Relaxed point defects in BN (P63/mmc)

Each is one defect in a periodic cell, named by the atoms that it adds and removes. Nearby atoms may have rearranged, and its site needn't be the most stable one. Unless it was free, the lattice is the bulk crystal's, which may come from another functional.

Mn in place of one B atom (B47MnN48, charge +4), loosely relaxed in r2SCAN+rVV10:
96
Lattice="3.7509 -6.4968 6.5259 -7.5018 0 6.5259 -5.0012 -8.6623 0" pbc="T T T"
N -2.515 -1.448 1.541
B -3.735 -9.446 1.633
N -2.499 -5.769 1.63
B -3.708 -5.002 1.643
B -1.234 -5.045 1.586
N -3.752 -3.589 1.57
N -1.25 -3.607 1.564
B -2.494 -2.889 1.554
B 0.004 -2.901 1.579
N -0.002 -1.446 1.596
B -1.267 -0.778 1.595
B -2.435 -7.199 1.656
N -6.345 -7.984 1.766
N -3.667 -7.987 1.804
N -5.009 -5.667 1.804
Mn -5.015 -7.214 2.518
N -4.998 -7.222 4.517
B -6.287 -7.966 4.803
B -3.711 -7.966 4.802
B -4.999 -5.734 4.8
B -3.748 -12.276 4.91
N -4.999 -11.553 4.902
N -2.497 -11.554 4.917
B -7.507 -10.113 4.906
B -4.999 -10.117 4.878
B -2.492 -10.116 4.904
N -8.751 -9.389 4.908
N -6.248 -9.388 4.861
N -3.748 -9.388 4.861
N -1.246 -9.39 4.915
B -8.758 -7.949 4.896
B -1.239 -7.949 4.907
N -7.499 -7.223 4.858
N -2.496 -7.222 4.864
N 0.005 -7.224 4.926
B -7.507 -5.775 4.876
B -2.49 -5.775 4.885
B 0.004 -5.779 4.916
N -6.249 -5.057 4.858
N -3.747 -5.057 4.863
N -1.247 -5.056 4.908
N 1.252 -5.056 4.925
B -6.25 -3.604 4.906
B -3.749 -3.606 4.91
B -1.249 -3.614 4.911
N -4.999 -2.891 4.914
N -2.499 -2.891 4.922
B -5.003 -1.447 4.916
B -3.825 -13.689 8.144
N -6.261 -12.264 8.132
N -3.766 -12.26 8.134
B -7.511 -11.546 8.146
B -5.029 -11.53 8.115
N -9.993 -10.118 8.133
N -7.505 -10.102 8.135
N -5.01 -10.095 8.117
N -2.514 -10.08 8.104
B -8.741 -9.387 8.137
B -6.257 -9.373 8.133
B -3.774 -9.36 8.117
B -1.259 -9.363 8.1
N -8.733 -7.94 8.132
N -6.248 -7.935 8.137
N -3.759 -7.928 8.129
N -1.258 -7.931 8.098
B -7.482 -7.209 8.136
B -2.514 -7.208 8.132
B -0.018 -7.214 8.088
N -7.502 -5.771 8.131
N -0.028 -5.769 8.101
B -1.279 -5.04 8.131
N -6.253 -3.61 8.137
B -4.997 -2.905 8.146
B -2.559 -11.496 8.156
B -5.005 -7.208 8.156
N -5.006 -5.769 8.17
N -2.512 -5.772 8.153
B -6.249 -5.053 8.152
B -3.758 -5.052 8.171
N -3.752 -3.612 8.165
B -7.502 -14.441 11.439
N -8.751 -13.721 11.446
N -6.249 -13.72 11.436
B -8.748 -12.28 11.438
B -6.249 -12.277 11.429
N -7.499 -11.556 11.441
N -4.998 -11.555 11.428
B -7.495 -10.113 11.439
B -4.998 -10.111 11.438
N -6.248 -9.39 11.447
B -6.245 -7.947 11.449
B -3.749 -7.946 11.447
N -2.5 -7.223 11.449
B -4.998 -5.778 11.446
N -3.749 -9.39 11.45
N -4.997 -7.222 11.459

Mn in place of one B atom (B47MnN48, charge +2, atomic moments summing to 1.9 μB), relaxed in r2SCAN+rVV10:
96
Lattice="3.7509 -6.4968 6.5259 -7.5018 0 6.5259 -5.0012 -8.6623 0" pbc="T T T"
N -2.494 -5.793 1.638
B -1.232 -5.069 1.598
B -3.714 -5.039 1.64
N -3.747 -3.618 1.571
N -1.247 -3.63 1.583
B -2.493 -2.911 1.565
B 0.007 -2.924 1.6
N -2.508 -1.472 1.571
N 0.002 -1.47 1.64
B -1.261 -0.791 1.638
B -3.731 -9.458 1.661
B -2.444 -7.227 1.658
N -6.336 -8.006 1.774
N -3.664 -8.01 1.802
N -5.004 -5.698 1.78
Mn -5.008 -7.237 2.586
N -5.002 -7.201 4.598
B -6.296 -7.944 4.844
B -3.71 -7.945 4.843
B -5.004 -5.706 4.83
B -3.752 -12.254 4.909
N -5.005 -11.528 4.905
N -2.502 -11.532 4.92
B -7.516 -10.091 4.908
B -5.003 -10.096 4.9
B -2.49 -10.095 4.909
N -8.756 -9.362 4.905
N -6.255 -9.366 4.891
N -3.751 -9.367 4.892
N -1.25 -9.365 4.899
B -8.768 -7.923 4.909
B -1.238 -7.926 4.898
N -7.505 -7.198 4.886
N -2.499 -7.199 4.882
N 0 -7.197 4.896
B -2.495 -5.75 4.888
B 0 -5.755 4.898
B -7.513 -5.748 4.888
N -6.254 -5.03 4.874
N -3.753 -5.03 4.878
N -1.254 -5.032 4.894
N 1.246 -5.032 4.912
B -6.258 -3.575 4.895
B -3.755 -3.577 4.901
B -1.254 -3.589 4.902
N -5.005 -2.865 4.895
N -2.504 -2.866 4.905
B -5.01 -1.42 4.902
N -6.256 -12.29 8.13
B -7.505 -11.571 8.132
B -5.02 -11.558 8.133
N -9.988 -10.142 8.131
N -7.499 -10.127 8.128
N -5.004 -10.121 8.119
N -2.509 -10.107 8.109
B -8.739 -9.411 8.131
B -6.253 -9.4 8.122
B -3.764 -9.389 8.11
B -1.252 -9.394 8.103
N -8.732 -7.964 8.125
N -6.244 -7.959 8.107
N -3.752 -7.953 8.102
N -1.253 -7.959 8.102
B -7.483 -7.236 8.118
B -4.999 -7.233 8.122
B -2.504 -7.234 8.112
B -0.01 -7.241 8.104
N -7.497 -5.795 8.121
N -5.002 -5.794 8.12
N -2.507 -5.796 8.119
N -0.02 -5.796 8.113
B -6.246 -5.074 8.128
B -3.752 -5.075 8.129
B -1.27 -5.068 8.119
N -6.249 -3.632 8.129
N -3.748 -3.635 8.13
B -4.992 -2.925 8.129
B -3.807 -13.72 8.17
N -3.76 -12.286 8.166
B -2.541 -11.528 8.171
B -7.509 -14.416 11.441
N -8.756 -13.694 11.45
N -6.256 -13.695 11.444
B -8.752 -12.254 11.441
B -6.256 -12.252 11.43
N -7.502 -11.531 11.436
N -5.001 -11.53 11.422
B -7.498 -10.089 11.421
B -5.004 -10.083 11.418
N -6.252 -9.364 11.416
N -3.754 -9.361 11.424
B -6.251 -7.921 11.419
B -3.756 -7.916 11.426
N -5.004 -7.196 11.431
N -2.505 -7.196 11.437
B -5.004 -5.754 11.436

Mn in place of one B atom (B47MnN48, atomic moments summing to 3.6 μB), loosely relaxed in r2SCAN+rVV10:
96
Lattice="3.7509 -6.4968 6.5259 -7.5018 0 6.5259 -5.0012 -8.6623 0" pbc="T T T"
N -3.75 -3.635 1.521
B -2.501 -2.922 1.522
N -2.522 -1.492 1.502
B -3.716 -9.419 1.631
B -2.442 -7.265 1.638
N -2.482 -5.806 1.631
B -3.733 -5.073 1.62
B -1.241 -5.078 1.598
N -1.244 -3.635 1.573
B 0.004 -2.904 1.599
N 0.003 -1.462 1.629
B -1.279 -0.757 1.604
N -6.389 -8.02 1.732
N -3.611 -8.019 1.765
N -5.005 -5.699 1.759
Mn -5.012 -7.238 2.707
B -3.751 -12.24 4.893
N -5.003 -11.516 4.908
N -2.501 -11.518 4.889
B -7.51 -10.075 4.909
B -5.002 -10.078 4.944
B -2.495 -10.079 4.907
N -8.755 -9.35 4.89
N -1.25 -9.351 4.88
B -8.762 -7.908 4.917
B -1.243 -7.909 4.9
N -5.002 -7.187 4.934
N 0 -7.185 4.867
B -7.51 -5.739 4.949
B -2.496 -5.74 4.94
B 0.001 -5.741 4.882
N -1.251 -5.019 4.897
N 1.249 -5.019 4.877
B -6.256 -3.569 4.91
B -3.753 -3.57 4.911
B -1.251 -3.576 4.899
N -5.003 -2.854 4.889
N -2.502 -2.854 4.895
B -5.006 -1.409 4.88
N -6.255 -9.354 4.955
N -3.75 -9.354 4.955
B -6.277 -7.918 4.988
B -3.727 -7.918 4.984
N -7.508 -7.184 4.97
N -2.496 -7.184 4.96
B -5.003 -5.716 4.988
N -6.254 -5.018 4.961
N -3.75 -5.018 4.956
B -0.017 -7.257 8.046
B -3.809 -13.766 8.143
N -6.261 -12.31 8.119
B -7.501 -11.585 8.12
B -5.012 -11.583 8.132
N -9.976 -10.158 8.076
N -7.491 -10.145 8.114
N -5.005 -10.139 8.127
N -2.519 -10.127 8.078
B -8.733 -9.419 8.091
B -6.248 -9.416 8.125
B -3.762 -9.41 8.106
B -1.258 -9.421 8.063
N -8.698 -7.976 8.08
N -6.234 -7.972 8.12
N -3.754 -7.968 8.114
N -1.263 -7.981 8.064
B -2.505 -7.254 8.101
B -7.474 -7.247 8.11
B -4.996 -7.246 8.135
N -7.493 -5.803 8.128
N -5.007 -5.804 8.132
N -2.522 -5.812 8.113
N -0.054 -5.815 8.051
B -6.253 -5.076 8.135
B -3.759 -5.087 8.13
B -1.28 -5.09 8.093
N -6.248 -3.636 8.129
N -3.747 -3.649 8.12
B -4.991 -2.926 8.107
N -3.774 -12.308 8.161
B -2.527 -11.568 8.157
B -7.507 -14.403 11.408
N -8.754 -13.682 11.393
N -6.254 -13.682 11.417
B -8.752 -12.242 11.404
B -6.255 -12.24 11.414
N -7.502 -11.517 11.396
N -5.002 -11.516 11.426
B -7.501 -10.075 11.391
B -5.003 -10.072 11.403
N -6.252 -9.351 11.38
N -3.753 -9.35 11.405
B -6.251 -7.907 11.386
B -3.753 -7.904 11.396
N -5.002 -7.185 11.386
N -2.502 -7.185 11.397
B -5.001 -5.741 11.402

Mn in place of one B atom (B47MnN48, charge -2, atomic moments summing to 3.7 μB), loosely relaxed in r2SCAN+rVV10:
96
Lattice="3.7509 -6.4968 6.5259 -7.5018 0 6.5259 -5.0012 -8.6623 0" pbc="T T T"
N -3.678 -8.016 1.148
N -2.51 -5.799 1.509
N -1.261 -3.634 1.547
B -2.516 -2.909 1.457
N -2.535 -1.483 1.46
N -0.012 -1.468 1.53
B -1.272 -5.083 1.558
B -3.777 -5.047 1.609
B -0.014 -2.899 1.566
B -1.296 -0.748 1.644
N -4.99 -5.647 1.935
N -6.386 -8.063 1.988
Mn -4.685 -7.42 2.709
B -3.728 -7.929 4.562
B -7.496 -10.073 4.932
B -2.506 -10.079 4.928
N -8.751 -9.351 4.891
N -3.746 -9.38 4.931
N -1.245 -9.356 4.866
B -8.757 -7.905 4.902
B -6.258 -7.909 4.93
B -1.248 -7.903 4.89
N -7.511 -7.184 4.946
N -5.012 -7.181 4.853
N -2.472 -7.179 4.883
N 0.012 -7.185 4.912
B -2.489 -5.757 4.925
B -7.502 -5.742 4.917
B -5.003 -5.741 4.897
B 0.007 -5.744 4.944
N -6.254 -5.015 4.932
N -3.745 -5.021 4.92
N 1.257 -5.025 4.945
B -6.252 -3.577 4.887
B -3.748 -3.584 4.906
N -5 -2.856 4.874
N -2.498 -2.857 4.936
B -4.999 -1.412 4.864
B -3.746 -12.245 4.977
N -4.998 -11.527 5.001
N -2.496 -11.528 4.96
B -4.985 -10.078 4.979
N -6.25 -9.357 4.971
N -1.241 -5.02 4.958
B -1.245 -3.581 4.969
N -0.009 -10.104 7.966
B -11.237 -9.399 7.958
B -1.267 -9.401 8.025
N -1.278 -7.958 8.034
B -10.01 -7.273 7.952
B -0.023 -7.245 8.04
N -9.993 -10.156 8.107
N -2.525 -10.104 8.092
B -8.756 -9.414 8.134
B -3.765 -9.402 8.111
N -8.733 -7.972 8.11
N -3.77 -7.958 8.11
B -7.504 -7.247 8.149
B -5.011 -7.242 8.143
B -2.52 -7.241 8.076
N -7.51 -5.8 8.134
N -2.523 -5.799 8.118
N -0.042 -5.803 8.111
B -6.267 -5.075 8.146
B -1.27 -5.08 8.134
N -6.262 -3.636 8.134
N -6.261 -12.298 8.189
B -7.506 -11.579 8.183
B -4.994 -11.586 8.224
N -7.504 -10.137 8.182
N -5.011 -10.134 8.18
B -6.255 -9.415 8.176
N -6.253 -7.968 8.168
N -5.016 -5.799 8.154
B -3.765 -5.081 8.153
N -3.756 -3.642 8.175
B -5.006 -2.92 8.151
B -3.769 -13.774 8.321
N -3.757 -12.3 8.323
B -2.488 -11.553 8.295
B -7.505 -14.406 11.428
N -8.751 -13.685 11.403
N -6.254 -13.682 11.399
B -8.752 -12.246 11.444
B -6.253 -12.24 11.413
N -7.501 -11.521 11.407
N -5.001 -11.517 11.415
B -7.504 -10.075 11.401
B -5 -10.074 11.4
N -6.247 -9.352 11.389
N -3.749 -9.35 11.392
B -6.247 -7.908 11.417
B -3.748 -7.906 11.39
N -4.996 -7.187 11.406
N -2.498 -7.19 11.367
B -4.995 -5.743 11.438

Mn in place of one B atom (B47MnN48, charge -4, atomic moments summing to 2.6 μB), loosely relaxed in r2SCAN+rVV10:
96
Lattice="3.7509 -6.4968 6.5259 -7.5018 0 6.5259 -5.0012 -8.6623 0" pbc="T T T"
B -2.506 -2.67 1.538
N 0.008 -1.232 1.539
B -1.265 -0.478 1.534
B -3.716 -9.151 1.577
N -3.746 -3.384 1.57
N -1.247 -3.394 1.59
B 0.002 -2.657 1.57
N -3.658 -7.773 1.673
B -2.496 -7.025 1.666
B -1.263 -4.839 1.658
N -2.499 -5.555 1.758
B -3.785 -4.825 1.837
N -5.004 -5.42 2.168
Mn -5.034 -7.229 3.039
B -6.228 -8.132 4.707
B -3.792 -8.134 4.735
N -8.758 -9.601 4.844
N -6.255 -9.617 4.844
N -3.761 -9.617 4.836
N -1.261 -9.599 4.834
B -3.754 -12.494 4.887
N -5.001 -11.776 4.901
N -2.506 -11.77 4.873
B -7.49 -10.32 4.866
B -5.009 -10.33 4.867
B -2.525 -10.32 4.853
B -8.751 -8.149 4.864
B -1.269 -8.149 4.851
N -7.53 -7.417 4.883
N -2.493 -7.42 4.876
N -0.005 -7.43 4.86
B -5.01 -5.998 4.915
B -2.5 -5.989 4.946
B -0.003 -5.994 4.894
N -1.244 -5.266 4.933
N 1.249 -5.27 4.87
B -6.265 -3.83 4.945
B -3.75 -3.834 4.944
B -1.252 -3.831 4.919
N -5.008 -3.1 4.92
N -2.5 -3.104 4.91
B -5.001 -1.662 4.868
B -7.52 -5.987 4.951
N -3.737 -5.253 5.013
N -6.283 -5.248 5.017
N -5.009 -7.43 5.137
N 1.241 -7.741 8.013
B 0.003 -6.995 8.03
N -0.023 -5.555 8.05
N -2.568 -14.253 8.101
B -3.738 -13.516 8.137
N -6.243 -12.053 8.121
B -7.485 -11.328 8.106
N -9.971 -9.918 8.056
N -7.483 -9.891 8.104
N -4.993 -9.884 8.135
N -2.506 -9.867 8.11
B -8.735 -9.166 8.081
B -6.236 -9.159 8.118
B -3.745 -9.156 8.097
B -1.247 -9.163 8.087
N -8.712 -7.726 8.088
N -6.234 -7.719 8.121
N -3.746 -7.714 8.097
N -1.251 -7.721 8.051
B -7.484 -7 8.113
B -4.993 -6.995 8.096
B -2.494 -6.998 8.073
N -5.001 -5.554 8.126
N -2.504 -5.559 8.102
B -6.252 -4.831 8.129
B -3.747 -4.84 8.108
B -1.251 -4.832 8.093
N -6.242 -3.392 8.115
N -3.735 -3.404 8.105
B -4.982 -2.678 8.088
B -4.977 -11.333 8.165
N -7.497 -5.556 8.151
N -3.744 -12.047 8.256
B -2.465 -11.314 8.355
B -7.507 -14.652 11.397
N -8.758 -13.934 11.376
N -6.264 -13.927 11.398
B -8.764 -12.494 11.402
B -6.27 -12.488 11.42
N -7.518 -11.764 11.403
B -7.522 -10.321 11.389
B -5.02 -10.321 11.43
N -6.267 -9.594 11.391
N -3.769 -9.593 11.429
B -6.264 -8.156 11.38
B -3.759 -8.155 11.397
N -5.009 -7.432 11.379
N -2.508 -7.433 11.381
B -5.005 -5.991 11.4
N -5.027 -11.756 11.461

Mn in place of one B atom (B47MnN48, charge -3, atomic moments summing to 2.9 μB), loosely relaxed in r2SCAN+rVV10:
96
Lattice="3.7509 -6.4968 6.5259 -7.5018 0 6.5259 -5.0012 -8.6623 0" pbc="T T T"
N -3.758 -3.614 1.453
B -2.518 -2.907 1.477
N -2.526 -1.479 1.469
B -1.274 -5.082 1.592
N -1.261 -3.632 1.552
B -0.015 -2.894 1.607
B -3.733 -9.394 1.715
B -2.508 -7.271 1.7
N -2.509 -5.796 1.67
B -3.79 -5.06 1.675
N -0.011 -1.469 1.7
B -1.291 -0.731 1.715
N -3.654 -8.024 1.892
N -5.014 -5.665 1.902
N -6.386 -8.035 1.971
Mn -4.997 -7.221 3.13
N -1.246 -9.357 4.848
B -3.776 -7.899 4.818
B -4.99 -5.786 4.817
B -3.738 -12.253 4.925
N -4.984 -11.538 4.944
N -2.491 -11.533 4.904
B -7.477 -10.083 4.902
B -2.507 -10.08 4.901
N -8.741 -9.358 4.867
N -3.741 -9.384 4.944
B -8.734 -7.905 4.898
B -6.212 -7.902 4.858
B -1.252 -7.903 4.868
N -7.513 -7.181 4.938
N -2.472 -7.183 4.91
N 0.016 -7.19 4.859
B -7.502 -5.746 4.919
B -2.484 -5.749 4.907
B 0.015 -5.749 4.895
N -6.265 -5.018 4.916
N -3.719 -5.018 4.913
N -1.226 -5.026 4.908
N 1.269 -5.035 4.902
B -6.245 -3.599 4.875
B -3.735 -3.599 4.879
B -1.235 -3.587 4.915
N -4.993 -2.863 4.852
N -2.484 -2.869 4.892
B -4.981 -1.423 4.857
B -4.99 -10.088 4.952
N -6.242 -9.384 4.962
N -4.993 -7.19 5.221
N -2.529 -10.102 8.033
B -1.266 -9.406 7.998
N -1.272 -7.96 7.993
B -2.516 -7.241 8.031
B -0.017 -7.242 8.006
N -0.042 -5.8 8.036
N -6.264 -12.299 8.106
B -7.507 -11.578 8.09
B -4.998 -11.582 8.145
N -9.992 -10.157 8.072
N -7.501 -10.137 8.088
N -5.013 -10.13 8.106
B -8.754 -9.413 8.073
B -6.255 -9.408 8.085
B -3.765 -9.398 8.056
N -8.731 -7.972 8.064
N -6.252 -7.963 8.094
N -3.765 -7.956 8.072
B -7.503 -7.247 8.074
B -5.009 -7.239 8.069
N -7.509 -5.799 8.106
N -5.02 -5.797 8.106
N -2.524 -5.798 8.059
B -6.268 -5.071 8.101
B -3.77 -5.084 8.078
B -1.27 -5.082 8.059
N -6.26 -3.631 8.117
N -3.754 -3.645 8.088
B -5.002 -2.918 8.087
N -3.769 -12.295 8.246
B -2.491 -11.553 8.236
B -3.768 -13.771 8.262
B -7.492 -14.414 11.414
N -8.741 -13.691 11.41
N -6.251 -13.687 11.41
B -8.746 -12.248 11.424
B -6.25 -12.245 11.416
N -7.499 -11.522 11.393
N -5.009 -11.514 11.426
B -7.507 -10.075 11.381
B -4.998 -10.076 11.398
N -6.249 -9.356 11.369
N -3.747 -9.354 11.392
B -6.244 -7.913 11.385
B -3.74 -7.915 11.393
N -4.991 -7.194 11.393
N -2.49 -7.196 11.386
B -4.985 -5.751 11.423

Mn in place of one B atom (B47MnN48, charge -1, atomic moments summing to 4.4 μB), loosely relaxed in r2SCAN+rVV10:
96
Lattice="3.7509 -6.4968 6.5259 -7.5018 0 6.5259 -5.0012 -8.6623 0" pbc="T T T"
N -3.761 -3.622 1.465
N -1.266 -3.644 1.548
B -2.521 -2.92 1.479
N -2.535 -1.495 1.458
B -3.733 -9.429 1.605
B -2.491 -7.278 1.612
N -2.51 -5.809 1.618
B -3.782 -5.065 1.606
B -1.272 -5.09 1.588
B -0.017 -2.914 1.581
N -0.015 -1.483 1.607
B -1.296 -0.755 1.595
N -3.645 -8.046 1.705
N -6.392 -8.041 1.756
N -5.021 -5.671 1.769
Mn -5.001 -7.275 2.819
B -3.736 -12.236 4.904
N -4.989 -11.515 4.922
N -2.487 -11.516 4.893
B -7.492 -10.07 4.921
B -2.485 -10.075 4.913
N -8.74 -9.347 4.893
N -1.237 -9.349 4.87
B -8.745 -7.903 4.923
B -1.232 -7.906 4.886
N 0.014 -7.182 4.856
B -2.483 -5.736 4.931
B 0.017 -5.738 4.879
N -1.235 -5.017 4.892
N 1.265 -5.016 4.881
B -6.241 -3.569 4.903
B -3.737 -3.57 4.902
B -1.237 -3.574 4.902
N -4.988 -2.851 4.879
N -2.487 -2.85 4.895
B -4.99 -1.406 4.876
B -4.987 -10.076 4.968
N -6.24 -9.354 4.992
N -3.736 -9.353 4.978
B -6.256 -7.914 5.013
B -3.719 -7.914 4.996
N -7.494 -7.18 4.983
N -4.987 -7.182 5.029
N -2.48 -7.18 4.95
B -7.494 -5.735 4.955
B -4.988 -5.719 4.993
N -6.241 -5.012 4.97
N -3.734 -5.013 4.956
N -2.536 -10.104 8.047
B -1.269 -9.412 8.024
N -1.278 -7.97 8.038
B -0.024 -7.253 8.016
N -0.059 -5.81 8.034
N -6.271 -12.308 8.127
B -7.512 -11.589 8.128
B -5.01 -11.589 8.143
N -9.989 -10.177 8.06
N -7.506 -10.148 8.121
N -5.016 -10.138 8.137
B -8.755 -9.427 8.085
B -6.26 -9.423 8.136
B -3.773 -9.404 8.1
N -8.721 -7.983 8.07
N -6.251 -7.977 8.139
N -3.772 -7.962 8.122
B -7.498 -7.256 8.115
B -2.519 -7.251 8.095
B -5.014 -7.247 8.149
N -7.512 -5.811 8.132
N -2.532 -5.811 8.115
B -6.272 -5.084 8.141
B -3.772 -5.092 8.14
B -1.284 -5.089 8.089
N -3.758 -3.656 8.128
N -6.265 -3.647 8.125
B -5.005 -2.938 8.105
B -3.792 -13.772 8.154
N -3.774 -12.302 8.177
B -2.509 -11.553 8.163
N -5.022 -5.807 8.15
B -7.493 -14.399 11.417
N -8.74 -13.679 11.398
N -6.24 -13.679 11.419
B -8.738 -12.238 11.415
B -6.241 -12.236 11.418
N -7.488 -11.513 11.394
N -4.989 -11.512 11.428
B -7.488 -10.071 11.388
B -4.989 -10.069 11.4
N -6.237 -9.348 11.372
N -3.738 -9.346 11.399
B -6.237 -7.904 11.382
B -3.738 -7.901 11.396
N -4.988 -7.182 11.386
N -2.487 -7.181 11.394
B -4.986 -5.738 11.411

Mn in place of one B atom (B47MnN48, charge +1, atomic moments summing to 2.8 μB), loosely relaxed in r2SCAN+rVV10:
96
Lattice="3.7509 -6.4968 6.5259 -7.5018 0 6.5259 -5.0012 -8.6623 0" pbc="T T T"
B -2.5 -2.921 1.547
N -2.513 -1.485 1.535
B -3.732 -9.459 1.625
B -2.455 -7.242 1.636
N -2.492 -5.801 1.635
B -3.727 -5.056 1.636
B -1.239 -5.079 1.601
N -3.752 -3.627 1.551
N -1.25 -3.639 1.579
B 0.004 -2.93 1.596
N 0.001 -1.484 1.617
B -1.263 -0.79 1.6
N -6.349 -8.025 1.72
N -3.649 -8.031 1.754
N -5.005 -5.694 1.782
Mn -5.009 -7.265 2.605
N -5.002 -7.186 4.812
B -3.75 -12.243 4.898
N -5.002 -11.519 4.907
N -2.501 -11.52 4.9
B -7.51 -10.078 4.91
B -5.002 -10.084 4.93
B -2.495 -10.082 4.907
N -8.754 -9.353 4.898
N -6.252 -9.354 4.93
N -3.752 -9.354 4.931
N -1.251 -9.354 4.888
B -8.763 -7.911 4.91
B -6.28 -7.923 4.946
B -3.725 -7.924 4.943
B -1.243 -7.913 4.897
N -7.505 -7.186 4.93
N -2.5 -7.186 4.924
N 0 -7.189 4.878
B -7.512 -5.738 4.925
B -5.003 -5.712 4.936
B -2.495 -5.739 4.922
B 0.001 -5.745 4.887
N -6.255 -5.02 4.928
N -3.75 -5.02 4.928
N -1.251 -5.021 4.898
N 1.248 -5.022 4.889
B -6.256 -3.57 4.905
B -3.753 -3.571 4.91
B -1.253 -3.578 4.902
N -5.003 -2.856 4.897
N -2.503 -2.855 4.903
B -5.006 -1.411 4.89
B -3.797 -13.738 8.146
N -6.255 -12.299 8.128
B -7.503 -11.58 8.127
B -5.013 -11.572 8.139
N -9.984 -10.155 8.098
N -7.495 -10.138 8.121
N -5.004 -10.132 8.127
N -2.511 -10.114 8.099
B -8.739 -9.421 8.11
B -6.25 -9.411 8.125
B -3.762 -9.4 8.112
B -1.254 -9.403 8.089
N -8.729 -7.976 8.103
N -6.244 -7.968 8.114
N -3.757 -7.963 8.107
N -1.258 -7.965 8.085
B -0.01 -7.251 8.078
B -7.487 -7.246 8.116
B -5.001 -7.24 8.127
B -2.507 -7.244 8.108
N -7.499 -5.805 8.125
N -5.006 -5.801 8.123
N -2.507 -5.804 8.116
N -0.025 -5.808 8.087
B -6.253 -5.081 8.13
B -3.753 -5.087 8.128
B -1.266 -5.078 8.11
N -6.247 -3.64 8.126
N -3.745 -3.648 8.123
B -4.99 -2.933 8.115
N -3.76 -12.297 8.168
B -2.53 -11.544 8.171
B -7.508 -14.406 11.416
N -8.754 -13.685 11.408
N -6.254 -13.686 11.426
B -8.752 -12.244 11.416
B -6.256 -12.242 11.419
N -7.503 -11.52 11.411
N -5.004 -11.518 11.425
B -7.501 -10.077 11.404
B -5.003 -10.073 11.41
N -6.253 -9.354 11.397
N -3.752 -9.352 11.414
B -6.251 -7.911 11.398
B -3.754 -7.907 11.407
N -5.003 -7.187 11.403
N -2.502 -7.188 11.414
B -5.002 -5.743 11.41
